Relaxed structures from a DFT study of Nb(CH3)2Cl adsorbed on Si-terminated NbSi2(10-12)

They can include metastable forms and reference structures, such as a clean host or a free molecule. Learned potentials proposed many of the starting structures, and made any amorphous part.

A slab (C2ClH6Nb28Si60), relaxed in rev-vdW-DF2 with the first 45 atoms held:
97
Lattice="14.3393 0 0 -4.658 10.7008 0 0 0 25" pbc="T T F"
Si 10.837 1.617 6
Si 6.56 2.243 6.037
Si -0.275 5.184 6
Si 9.787 5.81 6.037
Si 2.952 8.751 6
Si -1.325 9.377 6.037
Si 13.782 0.504 6.487
Si 2.67 4.071 6.487
Si 5.897 7.638 6.487
Nb 8.364 0.541 6.881
Si 4.105 1.081 6.863
Nb 11.592 4.108 6.881
Si 7.332 4.648 6.863
Nb 0.479 7.674 6.881
Si 10.559 8.215 6.863
Nb 0.284 2.986 7.313
Nb 3.511 6.553 7.313
Nb 6.738 10.12 7.313
Nb 1.702 0.082 7.744
Nb 4.929 3.648 7.744
Nb 8.156 7.215 7.744
Si 9.119 3.031 7.763
Si -1.993 6.598 7.763
Si 1.234 10.165 7.763
Si 12.238 1.901 8.138
Si 1.126 5.468 8.138
Si 4.353 9.035 8.138
Si 6.803 2.023 8.588
Si 2.526 2.649 8.626
Si 10.03 5.59 8.588
Si 5.753 6.216 8.626
Si -1.082 9.157 8.588
Si 8.981 9.783 8.626
Si 9.748 0.911 9.076
Si -1.364 4.478 9.076
Si 1.863 8.045 9.076
Nb 4.331 0.947 9.47
Si 0.071 1.487 9.451
Nb 7.558 4.514 9.47
Si 3.298 5.054 9.451
Nb 10.785 8.081 9.47
Si 6.525 8.621 9.451
Nb 10.589 3.393 9.901
Nb -0.523 6.96 9.901
Nb 2.704 10.526 9.901
Nb 12.005 0.481 10.319
Si 5.064 3.418 10.31
Nb 0.885 4.066 10.316
Si 8.32 7.013 10.319
Si -2.805 10.554 10.309
Nb 4.135 7.676 10.444
Si 11.448 5.875 10.747
Si 0.304 9.441 10.699
Si 8.211 2.293 10.752
Si 6.043 5.989 11.115
Si 2.729 2.427 11.228
Si 12.835 3.052 11.151
Si 1.743 6.654 11.213
Si 9.199 9.567 11.233
Si 4.98 10.26 11.179
Si 5.741 1.331 11.718
Si 8.983 4.899 11.657
Si -2.187 8.476 11.693
Nb 0.324 1.365 12.016
Nb 6.812 8.52 12.017
Si 10.426 1.869 12.073
Nb 3.518 4.922 12.052
Si 2.43 9.04 12.117
Si -0.656 5.473 12.226
Nb 3.356 0.207 12.389
Nb 6.534 3.809 12.404
Nb 9.805 7.345 12.411
Si 1.143 3.804 12.943
Nb 0.054 8.024 12.874
Si 12.26 0.275 13.025
Nb 8.037 0.884 12.984
Nb 11.199 4.415 12.97
Si 4.178 2.614 13.204
Si 4.952 6.811 13.167
Si -3.719 9.777 13.215
Si 7.427 6.228 13.254
Si 4.551 9.146 13.283
Si 13.033 2.645 13.53
Si 8.711 3.393 13.576
Si 1.631 6.144 13.6
Si -2.213 6.917 13.585
Si 0.975 10.422 13.576
Nb 10.604 2.017 14.649
H 7.666 0.749 15.144
H 11.042 5.101 15.068
C 8.769 0.873 15.36
C 10.998 4.066 15.514
H 4.418 10.65 15.871
H 8.738 1.694 16.116
H 11.899 3.984 16.138
H 10.102 4.139 16.155
Cl 11.732 1.066 16.523

A slab (C2ClH6Nb28Si60), relaxed in rev-vdW-DF2 with the first 45 atoms held:
97
Lattice="14.3393 0 0 -4.658 10.7008 0 0 0 25" pbc="T T F"
Si 10.837 1.617 6
Si 6.56 2.243 6.037
Si -0.275 5.184 6
Si 9.787 5.81 6.037
Si 2.952 8.751 6
Si -1.325 9.377 6.037
Si 13.782 0.504 6.487
Si 2.67 4.071 6.487
Si 5.897 7.638 6.487
Nb 8.364 0.541 6.881
Si 4.105 1.081 6.863
Nb 11.592 4.108 6.881
Si 7.332 4.648 6.863
Nb 0.479 7.674 6.881
Si 10.559 8.215 6.863
Nb 0.284 2.986 7.313
Nb 3.511 6.553 7.313
Nb 6.738 10.12 7.313
Nb 1.702 0.082 7.744
Nb 4.929 3.648 7.744
Nb 8.156 7.215 7.744
Si 9.119 3.031 7.763
Si -1.993 6.598 7.763
Si 1.234 10.165 7.763
Si 12.238 1.901 8.138
Si 1.126 5.468 8.138
Si 4.353 9.035 8.138
Si 6.803 2.023 8.588
Si 2.526 2.649 8.626
Si 10.03 5.59 8.588
Si 5.753 6.216 8.626
Si -1.082 9.157 8.588
Si 8.981 9.783 8.626
Si 9.748 0.911 9.076
Si -1.364 4.478 9.076
Si 1.863 8.045 9.076
Nb 4.331 0.947 9.47
Si 0.071 1.487 9.451
Nb 7.558 4.514 9.47
Si 3.298 5.054 9.451
Nb 10.785 8.081 9.47
Si 6.525 8.621 9.451
Nb 10.589 3.393 9.901
Nb -0.523 6.96 9.901
Nb 2.704 10.526 9.901
Nb 11.99 0.497 10.303
Nb 0.888 4.054 10.324
Si 8.317 6.994 10.323
Nb 4.118 7.635 10.302
Si -2.81 10.555 10.3
Si 5.108 3.445 10.355
Si 8.22 2.288 10.743
Si 11.455 5.87 10.698
Si 0.354 9.427 10.706
Si 2.784 2.428 11.074
Si 4.941 10.189 11.142
Si 12.84 3.041 11.158
Si 1.738 6.608 11.183
Si 5.886 5.992 11.26
Si 9.18 9.59 11.264
Si 5.725 1.383 11.678
Si 8.99 4.871 11.66
Si -2.176 8.463 11.694
Nb 6.758 8.55 12.034
Nb 0.371 1.391 12.074
Nb 3.5 4.895 12.058
Si 10.468 1.881 12.21
Si -0.714 5.478 12.156
Si 2.571 9.051 12.224
Nb 3.342 0.186 12.374
Nb 6.647 3.816 12.434
Nb 9.84 7.353 12.383
Nb 0.073 7.966 12.816
Si 12.32 0.292 12.936
Nb 11.212 4.459 12.854
Si 4.339 7.375 12.933
Nb 7.922 0.938 13.026
Si 1.057 3.877 13.001
Si 7.525 6.296 13.043
Si -3.665 9.742 13.222
Si 2.961 2.502 13.425
Si 5.04 9.834 13.538
Si 12.952 2.739 13.579
Si 9.012 3.316 13.584
Si 1.689 6.178 13.607
Si -2.181 6.868 13.615
Si 0.862 10.195 13.698
Nb 5.344 1.919 14.266
Cl 6.026 4.225 14.911
C 7.383 1.331 15.352
H 7.977 0.438 15.6
H 7.85 2.21 15.823
H 6.436 1.117 15.926
C 4.203 2.01 16.244
H 3.504 2.854 16.329
H 3.64 1.073 16.375
H 4.923 2.103 17.074

A slab (C2ClH6Nb28Si60), relaxed in rev-vdW-DF2 with the first 45 atoms held:
97
Lattice="14.3393 0 0 -4.658 10.7008 0 0 0 25" pbc="T T F"
Si 10.837 1.617 6
Si 6.56 2.243 6.037
Si -0.275 5.184 6
Si 9.787 5.81 6.037
Si 2.952 8.751 6
Si -1.325 9.377 6.037
Si 13.782 0.504 6.487
Si 2.67 4.071 6.487
Si 5.897 7.638 6.487
Nb 8.364 0.541 6.881
Si 4.105 1.081 6.863
Nb 11.592 4.108 6.881
Si 7.332 4.648 6.863
Nb 0.479 7.674 6.881
Si 10.559 8.215 6.863
Nb 0.284 2.986 7.313
Nb 3.511 6.553 7.313
Nb 6.738 10.12 7.313
Nb 1.702 0.082 7.744
Nb 4.929 3.648 7.744
Nb 8.156 7.215 7.744
Si 9.119 3.031 7.763
Si -1.993 6.598 7.763
Si 1.234 10.165 7.763
Si 12.238 1.901 8.138
Si 1.126 5.468 8.138
Si 4.353 9.035 8.138
Si 6.803 2.023 8.588
Si 2.526 2.649 8.626
Si 10.03 5.59 8.588
Si 5.753 6.216 8.626
Si -1.082 9.157 8.588
Si 8.981 9.783 8.626
Si 9.748 0.911 9.076
Si -1.364 4.478 9.076
Si 1.863 8.045 9.076
Nb 4.331 0.947 9.47
Si 0.071 1.487 9.451
Nb 7.558 4.514 9.47
Si 3.298 5.054 9.451
Nb 10.785 8.081 9.47
Si 6.525 8.621 9.451
Nb 10.589 3.393 9.901
Nb -0.523 6.96 9.901
Nb 2.704 10.526 9.901
Nb 12.001 0.497 10.315
Si 5.089 3.441 10.315
Nb 0.892 4.075 10.325
Si 8.315 6.989 10.311
Nb 4.118 7.618 10.33
Si -2.813 10.554 10.306
Si 8.227 2.305 10.745
Si 11.448 5.872 10.707
Si 0.321 9.424 10.752
Si 2.734 2.451 11.223
Si 12.84 3.068 11.178
Si 5.962 5.999 11.239
Si 1.723 6.656 11.191
Si 9.185 9.564 11.245
Si 4.949 10.188 11.161
Si 5.749 1.356 11.667
Si 8.94 4.902 11.695
Si -2.142 8.464 11.715
Nb 0.308 1.378 12.042
Nb 3.561 4.968 12.03
Nb 6.775 8.502 12.015
Si 2.529 9.02 12.072
Si 10.459 1.913 12.231
Si -0.636 5.458 12.217
Nb 3.315 0.241 12.393
Nb 6.587 3.786 12.408
Nb 9.827 7.34 12.391
Si 12.273 0.268 12.941
Nb 11.192 4.457 12.872
Nb 7.989 0.869 12.958
Si 1.194 3.729 12.963
Si 4.326 7.486 13.047
Nb 0.153 8.022 13
Si 4.183 2.663 13.195
Si 7.413 6.22 13.195
Si -3.676 9.76 13.206
Si 0.841 10.532 13.548
Si 12.831 2.646 13.586
Si 8.917 3.352 13.604
Si 1.716 6.045 13.554
Si -2.218 6.838 13.567
Si 5.213 9.855 13.556
Nb 2.626 9.102 14.689
H -0.363 8.16 15.144
C 0.688 8.325 15.53
Cl 7.808 0.693 15.595
H 0.896 7.45 16.165
H 0.558 9.232 16.159
H 3.487 7.259 16.532
C 3.514 8.364 16.569
H 4.563 8.677 16.693
H 2.944 8.698 17.452

A slab (C2ClH6Nb28Si60), relaxed in rev-vdW-DF2 with the first 45 atoms held:
97
Lattice="14.3393 0 0 -4.658 10.7008 0 0 0 25" pbc="T T F"
Si 10.837 1.617 6
Si 6.56 2.243 6.037
Si -0.275 5.184 6
Si 9.787 5.81 6.037
Si 2.952 8.751 6
Si -1.325 9.377 6.037
Si 13.782 0.504 6.487
Si 2.67 4.071 6.487
Si 5.897 7.638 6.487
Nb 8.364 0.541 6.881
Si 4.105 1.081 6.863
Nb 11.592 4.108 6.881
Si 7.332 4.648 6.863
Nb 0.479 7.674 6.881
Si 10.559 8.215 6.863
Nb 0.284 2.986 7.313
Nb 3.511 6.553 7.313
Nb 6.738 10.12 7.313
Nb 1.702 0.082 7.744
Nb 4.929 3.648 7.744
Nb 8.156 7.215 7.744
Si 9.119 3.031 7.763
Si -1.993 6.598 7.763
Si 1.234 10.165 7.763
Si 12.238 1.901 8.138
Si 1.126 5.468 8.138
Si 4.353 9.035 8.138
Si 6.803 2.023 8.588
Si 2.526 2.649 8.626
Si 10.03 5.59 8.588
Si 5.753 6.216 8.626
Si -1.082 9.157 8.588
Si 8.981 9.783 8.626
Si 9.748 0.911 9.076
Si -1.364 4.478 9.076
Si 1.863 8.045 9.076
Nb 4.331 0.947 9.47
Si 0.071 1.487 9.451
Nb 7.558 4.514 9.47
Si 3.298 5.054 9.451
Nb 10.785 8.081 9.47
Si 6.525 8.621 9.451
Nb 10.589 3.393 9.901
Nb -0.523 6.96 9.901
Nb 2.704 10.526 9.901
Nb 12.005 0.48 10.322
Si 5.062 3.417 10.314
Nb 0.883 4.064 10.317
Si 8.322 7.012 10.318
Si -2.807 10.554 10.31
Nb 4.134 7.668 10.44
Si 8.212 2.295 10.743
Si 11.448 5.877 10.741
Si 0.296 9.441 10.697
Si 6.06 5.989 11.1
Si 2.725 2.424 11.231
Si 12.837 3.061 11.153
Si 1.741 6.654 11.215
Si 9.199 9.566 11.232
Si 4.987 10.272 11.179
Si 5.731 1.332 11.726
Si 8.979 4.897 11.659
Si -2.188 8.478 11.69
Nb 0.318 1.366 12.012
Nb 6.811 8.512 12.019
Si 10.431 1.868 12.084
Nb 3.507 4.914 12.054
Si 2.404 9.037 12.111
Si -0.661 5.481 12.226
Nb 3.349 0.206 12.392
Nb 6.533 3.811 12.41
Nb 9.803 7.347 12.409
Si 1.117 3.816 12.945
Nb 0.047 8.027 12.877
Si 12.268 0.276 13.031
Nb 8.002 0.879 12.963
Nb 11.195 4.433 12.96
Si 4.17 2.61 13.209
Si 5.017 6.717 13.182
Si 4.516 9.043 13.188
Si -3.72 9.777 13.214
Si 7.468 6.218 13.274
Si 13.025 2.626 13.537
Si 8.73 3.363 13.562
Si 1.631 6.151 13.604
Si -2.219 6.929 13.585
Si 0.974 10.428 13.596
Nb 10.704 2.079 14.666
H 10.895 5.184 15.095
Cl 8.864 0.547 15.391
C 11.03 4.151 15.505
H 11.944 4.176 16.111
H 10.142 4.048 16.162
H 11.875 0.335 16.494
C 11.733 1.429 16.52
H 12.706 1.902 16.715
H 11.059 1.661 17.366
